Relaxed structures: Im-3m Na(110) on P63/mmc Zr(0001)

8 cells of Na(110) on 11 of Zr(0001), with [001] along [5-4-10]; the film is strained by +3.7% and −2.8% in the plane and −0.7% along its normal. The learned potential PET-MAD placed the film on the substrate, for up to three pairs of terminations. DFT then relaxed up to 6 Å on each side of the interface, with the rest of the substrate held and the rest of the film rigid, and the same atoms of each slab alone.

The interface (Na32Zr55), relaxed in r2SCAN+rVV10:
87
Lattice="-1.6182 8.4082 0 -11.3271 -2.8027 0 0 0 35.84" pbc="T T F"
Zr -9.72 -1.869 6.957
Zr -11.339 0.934 6.957
Zr -8.102 0.934 6.957
Zr -4.866 0.934 6.957
Zr -1.63 0.934 6.957
Zr -9.72 3.737 6.957
Zr -6.484 3.737 6.957
Zr -3.248 3.737 6.957
Zr -8.102 6.539 6.957
Zr -4.866 6.539 6.957
Zr -1.63 6.539 6.957
Zr -11.326 -0.936 9.383
Zr -8.09 -0.936 9.383
Zr -4.854 -0.936 9.383
Zr -9.708 1.866 9.383
Zr -6.472 1.866 9.383
Zr -3.236 1.866 9.383
Zr -11.326 4.669 9.383
Zr -8.09 4.669 9.383
Zr -4.854 4.669 9.383
Zr -1.617 4.669 9.383
Zr -3.236 7.472 9.383
Zr -9.709 -1.869 11.992
Zr -11.327 0.934 11.992
Zr -8.091 0.934 11.992
Zr -4.855 0.934 11.992
Zr -1.618 0.934 11.992
Zr -9.709 3.737 11.992
Zr -6.473 3.737 11.992
Zr -3.236 3.737 11.992
Zr -8.091 6.54 11.992
Zr -4.855 6.54 11.992
Zr -1.618 6.54 11.992
Zr -11.334 -0.962 14.58
Zr -8.111 -0.93 14.584
Zr -4.887 -0.914 14.614
Zr -9.721 1.845 14.576
Zr -6.484 1.899 14.588
Zr -3.25 1.878 14.614
Zr -11.339 4.656 14.599
Zr -8.117 4.671 14.595
Zr -4.864 4.693 14.594
Zr -1.621 4.659 14.61
Zr -3.248 7.468 14.587
Zr -11.317 0.853 17.045
Zr -8.064 0.938 17.043
Zr -1.629 0.921 17.049
Zr -9.743 3.645 17.046
Zr -9.703 -1.915 17.068
Zr -4.902 0.978 17.085
Zr -6.48 3.805 17.052
Zr -3.262 3.767 17.09
Zr -8.161 6.513 17.058
Zr -1.643 6.515 17.08
Zr -4.889 6.599 17.055
Na -5.458 -0.917 20.063
Na -9.075 0.06 20.068
Na -0.081 0.093 20.067
Na -3.102 1.849 20.056
Na -12.047 1.958 20.078
Na -6.588 2.723 20.098
Na -9.525 4.8 20.091
Na -4.105 5.603 20.096
Na -11.705 -0.407 23.084
Na -2.795 -0.424 23.086
Na -9.276 2.394 23.081
Na -6.841 5.178 23.081
Na -8.463 -1.798 23.2
Na -6.035 0.963 23.21
Na -12.507 3.804 23.192
Na -3.61 3.768 23.191
Na -11.299 -2.518 26.183
Na -5.635 -1.117 26.183
Na -8.871 0.284 26.183
Na -12.108 1.686 26.183
Na -3.208 1.686 26.183
Na -6.444 3.087 26.183
Na -9.681 4.489 26.183
Na -4.017 5.89 26.183
Na -8.467 -1.814 29.117
Na -11.703 -0.412 29.117
Na -2.803 -0.412 29.117
Na -6.04 0.989 29.117
Na -9.276 2.39 29.117
Na -12.512 3.792 29.117
Na -3.612 3.792 29.117
Na -6.849 5.193 29.117

The strained slab of Im-3m Na(110) alone (Na32), relaxed in r2SCAN+rVV10:
32
Lattice="-1.6182 8.4082 0 -11.3271 -2.8027 0 0 0 22.4" pbc="T T F"
Na -11.278 -2.516 6.828
Na -5.624 -1.096 6.844
Na -8.868 0.3 6.846
Na -12.095 1.707 6.831
Na -3.19 1.69 6.849
Na -6.421 3.094 6.834
Na -9.656 4.5 6.842
Na -4.015 5.902 6.85
Na -8.469 -1.813 9.716
Na -11.698 -0.41 9.701
Na -2.806 -0.397 9.721
Na -6.054 0.996 9.714
Na -9.29 2.405 9.715
Na -12.53 3.799 9.708
Na -3.603 3.797 9.718
Na -6.838 5.194 9.708
Na -11.303 -2.509 12.638
Na -5.639 -1.107 12.638
Na -8.875 0.294 12.638
Na -12.112 1.695 12.638
Na -3.212 1.695 12.638
Na -6.448 3.097 12.638
Na -9.684 4.498 12.638
Na -4.021 5.9 12.638
Na -8.47 -1.804 15.572
Na -11.707 -0.403 15.572
Na -2.807 -0.403 15.572
Na -6.043 0.999 15.572
Na -9.28 2.4 15.572
Na -12.516 3.802 15.572
Na -3.616 3.802 15.572
Na -6.852 5.203 15.572
